Relaxed point defects in Cu2Au6Al (P42/mnm)

Each is one defect in a periodic cell, named by the atoms that it adds and removes. Nearby atoms may have rearranged, and its site needn't be the most stable one. Unless it was free, the lattice is the bulk crystal's, which may come from another functional.

One Cu vacancy (Al8Au48Cu15), relaxed in r2SCAN:
71
Lattice="-8.2291 -8.2291 0 0 8.2291 8.4166 -16.4582 16.4582 16.8332" pbc="T T T"
Al -8.213 -8.213 0
Cu -2.543 -2.543 0
Au -6.749 -4.297 2.089
Au -3.957 -1.477 2.103
Cu -1.576 1.59 2.084
Au -8.067 -2.637 4.223
Au -5.584 -0.165 4.212
Al -8.231 -0.002 4.219
Cu -5.701 2.528 4.219
Au -3.023 3.018 4.207
Au -12.186 -1.477 6.314
Au -9.326 -1.097 6.332
Au -7.126 1.103 6.315
Cu -9.805 1.59 6.333
Au -6.749 3.932 6.328
Al -4.123 4.106 6.31
Au -10.885 0.158 8.417
Cu -13.933 2.525 8.417
Au -8.333 2.652 8.417
Au -11.245 3.021 8.417
Au -5.208 5.155 8.417
Au -8.046 5.574 8.417
Cu -10.751 5.708 8.417
Au -5.593 8.053 8.417
Al -8.235 8.223 8.417
Au -14.984 3.948 10.52
Al -12.335 4.123 10.517
Au -9.686 4.277 10.514
Cu -6.642 6.626 10.525
Au -12.181 6.772 10.514
Au -9.322 7.136 10.522
Au -7.144 9.314 10.524
Au -4.281 9.703 10.52
Cu -9.832 9.817 10.525
Au -13.441 5.206 12.623
Au -16.296 5.592 12.61
Cu -18.989 5.698 12.635
Cu -10.76 5.698 12.615
Au -13.814 8.064 12.621
Au -10.866 8.392 12.64
Au -8.395 10.874 12.629
Au -11.252 11.247 12.627
Cu -14.871 6.626 14.725
Au -20.41 6.772 14.736
Au -17.551 7.136 14.727
Au -15.373 9.314 14.726
Au -12.51 9.703 14.73
Cu -18.061 9.817 14.725
Au -14.984 12.177 14.73
Al -12.335 12.352 14.732
Au -9.686 12.506 14.736
Au -19.113 8.412 16.833
Au -16.634 10.865 16.833
Au -19.532 11.25 16.833
Au -13.437 13.442 16.833
Au -16.301 13.802 16.833
Au -13.806 16.354 16.833
Al -20.581 12.335 18.939
Au -17.935 12.501 18.936
Cu -14.868 14.882 18.917
Au -17.555 15.361 18.918
Au -15.355 17.561 18.935
Au -12.526 17.938 18.922
Au -21.67 13.435 21.043
Al -16.46 16.456 21.03
Au -19.095 16.621 21.027
Cu -13.93 18.986 21.031
Au -16.624 19.103 21.038
Au -17.935 20.73 23.147
Cu -23.097 14.882 23.166
Au -20.755 17.938 23.161
